Relaxed surfaces of BaNbReO7 (R-3)

Miller indices refer to the conventional cell with roughly a = 5.4 Å, c = 36.8 Å. A slab's termination, or an adsorbate's site, needn't be the most stable one. Unless it was free, the lattice is the bulk crystal's, which may come from another functional.

A (11-23) slab (8 Ba, 8 Nb, 56 O and 8 Re atoms), relaxed in r2SCAN with the first 35 atoms held:
80
Lattice="9.401 0 0 -1.5668 12.5025 0 0 0 28.2058" pbc="T T F"
Re 3.134 3.512 12.02
O 0 4.337 12.204
O 0.275 12.173 12.245
O 4.967 9.89 12.344
O 6.001 12.17 12.26
O 3.134 5.22 12.4
O 1.292 9.887 12.358
Re 0 6.045 12.583
O 7.817 6.693 12.756
O 7.843 9.787 12.809
Ba 3.134 7.972 13.012
O 2.366 2.558 13.228
O 7.018 2.564 13.198
Nb 6.267 10.532 13.581
Nb 0 10.938 13.672
O 5.469 6.41 14.025
O 0.816 6.404 14.055
Ba 4.701 0.996 14.241
O 7.826 11.684 14.444
O 0.017 2.275 14.497
Re 7.834 2.923 14.669
O 4.701 3.748 14.853
O 1.3 11.58 14.909
O 4.976 11.584 14.895
O 7.834 4.631 15.049
O 0.267 9.301 14.993
O 5.992 9.298 15.008
Re 4.701 5.456 15.233
O 3.116 6.103 15.405
O 3.142 9.198 15.458
Ba 7.834 7.383 15.661
O 2.318 1.975 15.847
O 7.066 1.969 15.877
Nb 1.567 9.943 16.23
Nb 4.701 10.349 16.321
O 7.078 4.025 7.645
O 4.028 6.716 7.673
O 0.484 3.95 7.848
Re 8.437 4.236 8.696
Re 4.696 6.638 9.236
O 6.119 7.646 9.316
Ba 5.582 2.318 9.424
O 8.444 5.822 9.386
O 5.071 4.974 9.629
O 5.149 12.443 9.621
O 0.348 10.75 9.753
O 8.166 2.996 9.921
O 3.198 10.357 10.348
O 3.553 7.239 10.371
O 2.319 3.155 10.535
Ba 8.258 8.637 10.471
Nb 1.569 11.105 11.002
Nb 4.576 11.589 11.089
O 0.787 6.994 11.356
O 4.587 0.101 11.525
O 4.759 2.939 11.837
Ba 0.006 1.528 11.922
O 5.605 5.772 16.659
O 4.76 1.472 16.998
O 3.124 11.013 17.077
Ba 0.159 0.436 17.257
Re 3.241 2.227 17.307
O -0.602 5.784 17.471
O 1.174 8.581 17.488
O 5.091 8.759 17.487
O 0.38 10.998 17.519
O 3.471 3.901 17.635
O 5.968 11.129 17.576
O 0.318 3.169 17.923
O 7.848 8.436 18.283
O 2.415 1.399 18.584
Re 0.089 4.74 18.659
Nb -0.062 9.641 18.828
Nb 6.327 9.559 18.802
O 1.564 5.469 19.224
Ba 3.118 7.765 19.17
O 7.847 10.67 19.488
O 8.408 4.587 19.963
O 1.096 9.217 20.103
O 5.306 9.074 20.157

A (11-23) slab (12 Ba, 12 Nb, 84 O and 12 Re atoms), relaxed in r2SCAN with the first 35 atoms held:
120
Lattice="9.401 0 0 -1.5668 12.5025 0 0 0 33.5041" pbc="T T F"
Re 7.834 2.923 14.669
O 4.701 3.748 14.853
O 1.3 11.58 14.909
O 4.976 11.584 14.895
O 7.834 4.631 15.049
O 0.267 9.301 14.993
O 5.992 9.298 15.008
Re 4.701 5.456 15.233
O 3.116 6.103 15.405
O 3.142 9.198 15.458
Ba 7.834 7.383 15.661
O 2.318 1.975 15.847
O 7.066 1.969 15.877
Nb 1.567 9.943 16.23
Nb 4.701 10.349 16.321
O 0.768 5.821 16.674
O 5.517 5.815 16.704
Ba 0 0.407 16.89
O 4.718 1.686 17.146
O 3.125 11.095 17.093
Re 3.134 2.334 17.319
O 0 3.159 17.502
O 0.275 10.995 17.544
O 4.967 8.712 17.642
O 6.001 10.991 17.558
O 3.134 4.041 17.698
O 1.292 8.709 17.657
Re 0 4.867 17.882
O 7.817 5.514 18.054
O 7.843 8.608 18.107
Ba 3.134 6.794 18.31
O 2.366 1.38 18.526
O 7.018 1.386 18.497
Nb 6.267 9.354 18.88
Nb 0 9.76 18.97
O 7.489 3.995 7.392
O 0.885 3.919 7.687
O 3.866 7.235 7.822
Re 8.816 4.253 8.478
Ba 5.855 2.538 9.119
O 5.277 5.163 9.098
O -0.611 5.869 9.086
Re 4.865 6.858 9.146
O 6.303 7.844 9.092
O 6.694 0.2 9.773
O 8.478 3.089 9.76
O 0.428 10.774 9.799
O 2.29 3.358 10.383
Ba -0.971 8.616 10.432
O 3.267 10.458 10.381
O 4.025 7.188 10.613
Nb 1.598 11.041 11.117
O 1.033 6.828 11.241
Nb 4.567 11.723 11.189
O 4.871 3.261 11.434
O 4.566 0.048 11.804
Re 3.21 3.572 11.826
Ba 0.061 1.481 11.879
O 7.894 6.519 12.213
O 0.197 4.227 12.254
O 5.022 9.95 12.288
O 0.329 12.111 12.293
Re 0.112 5.953 12.423
O 1.226 9.693 12.354
O 5.981 12.248 12.401
O 3.019 5.156 12.499
O 7.839 9.771 12.802
O 2.661 2.37 12.934
Ba 3.223 7.958 13.11
O 7.046 2.606 13.162
Nb 6.252 10.545 13.61
Nb -0.026 10.871 13.756
O 5.468 6.389 13.983
O 0.653 6.497 13.96
O 7.834 11.7 14.431
Ba 4.677 0.964 14.521
O 0.027 2.285 14.473
O 0.865 5.182 19.337
O 7.839 10.504 19.743
O 0.045 1.117 19.8
Re 7.872 1.801 19.942
O 4.858 5.28 19.87
O 7.923 3.528 20.089
O 0.266 8.093 20.126
O 1.33 10.378 20.148
O 4.996 10.374 20.148
O 6.022 8.072 20.218
Ba 3.1 12.317 20.229
O 4.431 2.61 20.649
O 3.143 7.937 20.604
Ba 7.848 6.141 21.05
Re 4.579 4.244 21.235
O 7.099 1.035 21.287
Nb 1.567 8.697 21.42
Nb 4.657 9.058 21.54
O 2.439 0.572 21.813
O 3.17 4.79 22.065
O 3.08 9.819 22.211
O 5.953 4.402 22.259
O -0.31 4.364 22.56
Ba -1.449 11.711 22.616
O 1.136 7.34 22.667
O 5.062 7.478 22.691
O 0.367 9.753 22.714
O 5.872 9.864 22.833
O 4.869 0.137 23.019
Re 3.295 0.774 23.336
O 7.825 7.174 23.532
O 0.358 1.82 23.603
O 3.455 2.421 23.791
Re 0.04 3.491 24.013
Nb 6.285 8.301 24.03
Nb -0.084 8.409 24.027
Ba 3.044 6.403 24.416
O 0.868 12.348 24.506
O 7.811 9.435 24.673
O 1.38 4.271 24.797
O 8.087 3.56 25.04
O 1.075 7.991 25.295
O 5.263 7.82 25.376

A (2-1-13) slab (8 Ba, 8 Nb, 56 O and 8 Re atoms), relaxed in r2SCAN with the first 34 atoms held:
80
Lattice="9.401 0 0 -1.5668 12.5025 0 0 0 28.1943" pbc="T T F"
O 0.267 12.372 11.969
O 5.992 12.375 11.984
Ba 0 3.941 12.158
O 0.816 9.35 12.347
O 5.469 9.343 12.317
O 3.142 12.475 12.434
Nb 6.267 1.381 12.727
Nb 3.134 0.975 12.818
O 4.692 2.384 13.111
O 2.366 5.516 13.228
O 7.018 5.509 13.198
Ba 7.834 10.917 13.387
O 1.842 2.484 13.562
O 7.568 2.487 13.576
O 3.116 9.65 13.697
Re 4.701 8.99 13.816
O 7.834 8.165 13.999
O 4.701 7.283 14.195
Re 7.834 6.458 14.379
O 0.017 5.798 14.497
O 2.859 0.461 14.633
O 6.534 0.458 14.618
Ba 4.701 4.53 14.807
O 0.768 9.932 14.966
O 5.517 9.939 14.996
O 0.008 0.562 15.083
Nb 1.567 1.97 15.377
Nb 7.834 1.564 15.467
O -0.008 2.973 15.76
O 2.318 6.098 15.847
O 7.066 6.105 15.877
Ba 3.134 11.506 16.036
O 2.867 3.076 16.225
O 6.542 3.073 16.211
O 8.306 4.682 7.344
O 5.679 4.851 8.391
Re 7.362 5.324 8.614
O 7.535 7.026 8.655
O 2.512 0.881 8.801
O 4.933 12.1 9.317
Ba 4.397 2.902 9.532
O 1.098 8.899 9.672
O 7.878 11.941 9.939
O 7.9 4.652 10.122
Nb 7.819 0.393 10.218
Nb 1.424 0.857 10.196
O -0.144 1.95 10.168
O 2.26 4.998 10.448
Ba 3.273 10.329 10.777
O 6.522 1.924 10.923
O 7.912 9.041 10.917
Re 0.119 8.462 11.041
O 2.652 2.074 11.18
O 0.174 6.762 11.436
O 3.236 7.564 11.384
O 4.671 5.132 11.734
Re 3.106 5.853 11.695
Re 0.027 9.595 16.5
O 7.864 10.316 16.461
O -0.102 7.884 16.811
O 2.96 8.686 16.758
O 2.049 0.872 17.014
Re 3.015 6.986 17.153
O 7.58 1.022 17.272
O 4.622 6.407 17.277
Ba -0.14 5.118 17.417
O 0.874 10.45 17.746
O 4.844 0.995 18.026
Nb 3.277 2.088 17.998
Nb 6.283 2.552 17.976
O 4.634 10.796 18.072
O 4.657 3.507 18.256
O 2.036 6.548 18.523
Ba 0.304 0.043 18.663
O 7.602 3.348 18.878
O 2.189 2.065 19.393
O 5 8.421 19.539
Re 5.173 10.124 19.581
O 6.855 10.597 19.803
O 4.229 10.765 20.851
